Relaxed structures from a DFT study of a free-standing 1.56 nm diameter [0001] nanowire of MoP (P-6m2); 42 atoms per repeat

They can include metastable forms, forms that only their symmetry keeps from distorting, and reference structures, such as a clean host or a free molecule. Many lattices were held, and may come from another functional.

A wire (21 Mo and 21 P atoms), relaxed in PBEsol:
42
Lattice="3.1801 0 0 0 26.3 0 0 -13.15 22.7765" pbc="T F F"
Mo 0 2.611 5.582
Mo 0 5.784 5.598
Mo 0 8.954 5.596
P 1.59 0.993 6.311
P 1.59 4.185 6.254
P 1.59 7.379 6.265
P 1.59 10.587 6.299
Mo 0 4.193 8.12
Mo 0 7.368 8.13
Mo 0 1.037 8.191
Mo 0 10.526 8.177
P 1.59 -0.613 9.093
P 1.59 2.624 9.107
P 1.59 5.775 9.079
P 1.59 8.947 9.082
P 1.59 12.195 9.061
Mo 0 -0.435 10.859
Mo 0 5.785 10.932
Mo 0 8.953 10.925
Mo 0 12.118 10.949
Mo 0 2.554 10.96
P 1.59 7.37 11.847
P 1.59 13.785 11.828
P 1.59 0.933 11.886
P 1.59 4.175 11.851
P 1.59 10.546 11.854
Mo 0 1.165 13.599
Mo 0 13.549 13.591
Mo 0 4.15 13.704
Mo 0 7.363 13.679
Mo 0 10.58 13.701
P 1.59 2.54 14.647
P 1.59 5.764 14.595
P 1.59 8.963 14.594
P 1.59 12.187 14.629
Mo 0 2.748 16.344
Mo 0 11.97 16.327
Mo 0 5.77 16.416
Mo 0 8.966 16.408
P 1.59 4.173 17.408
P 1.59 7.369 17.419
P 1.59 10.561 17.413

A wire (21 Mo and 21 P atoms), relaxed in r2SCAN:
42
Lattice="3.1801 0 0 0 26.3 0 0 -13.15 22.7765" pbc="T F F"
Mo 0 2.581 5.525
Mo 0 8.978 5.521
Mo 0 5.781 5.552
P 1.59 4.164 6.192
P 1.59 7.399 6.202
P 1.59 10.618 6.238
P 1.59 0.951 6.26
Mo 0 4.173 8.078
Mo 0 7.38 8.085
Mo 0 10.571 8.136
Mo 0 0.989 8.163
P 1.59 8.975 9.05
P 1.59 12.253 9.034
P 1.59 -0.678 9.082
P 1.59 2.591 9.088
P 1.59 5.771 9.051
Mo 0 -0.5 10.861
Mo 0 5.773 10.925
Mo 0 8.974 10.913
Mo 0 12.176 10.943
Mo 0 2.508 10.963
P 1.59 7.374 11.85
P 1.59 0.869 11.898
P 1.59 4.149 11.861
P 1.59 10.583 11.854
P 1.59 13.847 11.852
Mo 0 1.124 13.619
Mo 0 13.612 13.633
Mo 0 4.117 13.737
Mo 0 7.363 13.703
Mo 0 10.618 13.723
P 1.59 5.75 14.636
P 1.59 8.983 14.627
P 1.59 2.496 14.695
P 1.59 12.235 14.656
Mo 0 2.695 16.403
Mo 0 12.037 16.36
Mo 0 5.757 16.475
Mo 0 8.989 16.461
P 1.59 4.137 17.465
P 1.59 7.375 17.483
P 1.59 10.612 17.454

A wire (21 Mo and 21 P atoms, net moment 2.5 μB), relaxed in r2SCAN:
42
Lattice="3.1801 0 0 0 26.3 0 0 -13.15 22.7765" pbc="T F F"
Mo 0 2.571 5.529
Mo 0 8.973 5.534
Mo 0 5.775 5.555
P 1.59 4.155 6.194
P 1.59 7.39 6.21
P 1.59 10.619 6.239
P 1.59 0.934 6.253
Mo 0 4.168 8.08
Mo 0 7.379 8.095
Mo 0 10.565 8.138
Mo 0 0.978 8.156
P 1.59 12.251 9.024
P 1.59 -0.692 9.07
P 1.59 2.581 9.082
P 1.59 5.767 9.055
P 1.59 8.975 9.06
Mo 0 -0.501 10.85
Mo 0 5.779 10.929
Mo 0 8.985 10.923
Mo 0 12.18 10.931
Mo 0 2.507 10.958
P 1.59 13.91 11.759
P 1.59 0.867 11.889
P 1.59 4.15 11.856
P 1.59 7.382 11.854
P 1.59 10.602 11.866
Mo 0 13.62 13.541
Mo 0 1.123 13.611
Mo 0 4.125 13.731
Mo 0 7.377 13.708
Mo 0 10.645 13.738
P 1.59 5.758 14.631
P 1.59 9.002 14.637
P 1.59 2.499 14.683
P 1.59 12.284 14.685
Mo 0 2.704 16.392
Mo 0 11.961 16.413
Mo 0 5.755 16.469
Mo 0 8.981 16.471
P 1.59 4.138 17.466
P 1.59 7.365 17.486
P 1.59 10.563 17.555
